Relaxed structures: In0.5625Al0.4375As0.25P0.75/In0.6875Al0.125Ga0.1875As0.5P0.5 on InP(001)

Each layer is strained to the substrate's lattice, and an alloy is one quasirandom cell.

Bulk In0.6875Al0.125Ga0.1875As0.5P0.5, strained in its (001) plane (2 Al, 8 As, 3 Ga, 11 In and 8 P atoms), relaxed in r2SCAN+rVV10:
32
Lattice="8.3226 0 0 0 8.3226 0 0 0 11.6023" pbc="T T T"
In 4.221 4.212 0.805
In 8.256 4.173 0.754
In 8.31 8.311 0.798
Ga 4.188 8.261 0.85
P 2.171 8.215 2.175
P 6.163 8.23 2.202
As 2.072 4.249 2.29
P 6.246 4.253 2.317
In 6.213 2.044 3.623
Al 2.064 6.319 3.613
Ga 6.256 6.279 3.58
In 2.124 1.989 3.67
P 8.31 6.287 4.853
P 8.304 2.064 5.047
As 4.174 6.355 4.971
P 4.199 1.965 5.164
In 8.294 4.227 6.397
In 4.182 4.167 6.453
Al 4.233 8.32 6.494
In 8.253 8.278 6.452
As 2.169 0.009 7.829
P 6.152 8.233 7.926
As 2.067 4.146 7.952
As 6.243 4.255 8.043
In 6.249 1.997 9.437
In 2.112 6.281 9.417
Ga 6.203 6.331 9.372
In 2.068 2.034 9.487
As 8.209 6.272 10.782
P 8.304 2.058 10.936
As 4.267 6.352 10.898
As 4.177 1.964 11.052

A superlattice of the two layers (14 Al, 16 As, 5 Ga, 29 In and 32 P atoms), relaxed in r2SCAN:
96
Lattice="8.3226 0 0 0 8.3226 0 0 0 34.1725" pbc="T T T"
Al 4.147 -0.001 0.682
In 0.02 4.228 0.696
In 4.145 4.194 0.721
In 0.018 8.283 0.697
As 6.131 8.218 2.121
P 2.089 4.173 2.234
P 6.237 4.268 2.17
As 2.195 8.317 2.193
Al 2.12 2.132 3.522
Al 2.126 6.197 3.515
Al 6.19 6.205 3.535
In 6.192 2.11 3.555
P 0.008 6.23 4.669
P 0.121 2.098 4.805
P 4.144 6.216 4.883
P 4.026 2.105 4.99
In 0.043 4.212 6.237
In 0.087 8.278 6.176
Al 4.079 8.29 6.19
Al 4.124 4.194 6.25
P 6.137 4.176 7.545
As 6.152 8.321 7.519
P 2.185 8.201 7.648
P 2.197 4.283 7.666
In 2.107 2.08 9.01
In 6.229 2.12 9.045
Al 2.131 6.243 9.046
In 6.194 6.217 9.077
P 0.123 6.205 10.358
P 0.017 2.119 10.468
P 4.036 6.313 10.508
As 4.156 2.004 10.632
In 0.055 8.291 11.84
Al 4.118 8.236 11.923
In 0.059 4.196 11.973
In 4.119 4.236 12.022
As 6.17 8.186 13.27
P 6.25 4.266 13.419
As 2.163 8.314 13.426
P 2.091 4.152 13.568
In 6.206 2.058 14.738
Al 2.113 2.081 14.818
Al 2.097 6.222 14.781
Al 6.231 6.228 14.753
P 8.319 6.237 15.966
P 4.168 6.323 16.048
P 0.085 2.07 16.082
P 4.077 1.972 16.2
In 4.176 4.202 17.508
In 8.311 4.193 17.509
In 0.02 8.274 17.499
Ga 4.15 8.251 17.508
P 2.179 8.207 18.91
P 6.149 8.225 18.857
P 6.235 4.251 18.994
As 2.09 4.243 19.073
In 6.209 2.037 20.311
Ga 6.244 6.28 20.272
In 2.124 1.973 20.418
Al 2.07 6.324 20.363
P 8.295 6.289 21.575
As 4.184 6.357 21.711
P 8.286 2.057 21.771
P 4.213 1.958 21.893
In 8.285 4.225 23.13
In 4.186 4.164 23.192
Al 4.238 8.321 23.238
In 8.246 8.276 23.193
As 2.167 0.009 24.576
As 2.064 4.146 24.694
P 6.151 8.236 24.681
As 6.242 4.257 24.796
Ga 6.2 6.337 26.132
In 2.067 2.035 26.246
In 6.245 2.001 26.197
In 2.11 6.28 26.176
As 8.204 6.278 27.552
P 8.299 2.057 27.701
As 4.267 6.358 27.671
As 4.178 1.963 27.823
In 8.243 4.173 29.125
In 4.229 4.214 29.182
Ga 4.189 8.264 29.246
In 8.301 8.316 29.182
As 2.065 4.257 30.643
P 2.161 8.222 30.565
P 6.164 8.24 30.621
P 6.247 4.251 30.719
In 2.112 2.016 32.042
Al 2.048 6.31 31.987
Ga 6.265 6.276 31.998
In 6.212 2.056 32.066
P 0.009 6.273 33.278
As 4.141 6.345 33.355
P 0.005 2.082 33.476
P 4.156 1.996 33.572
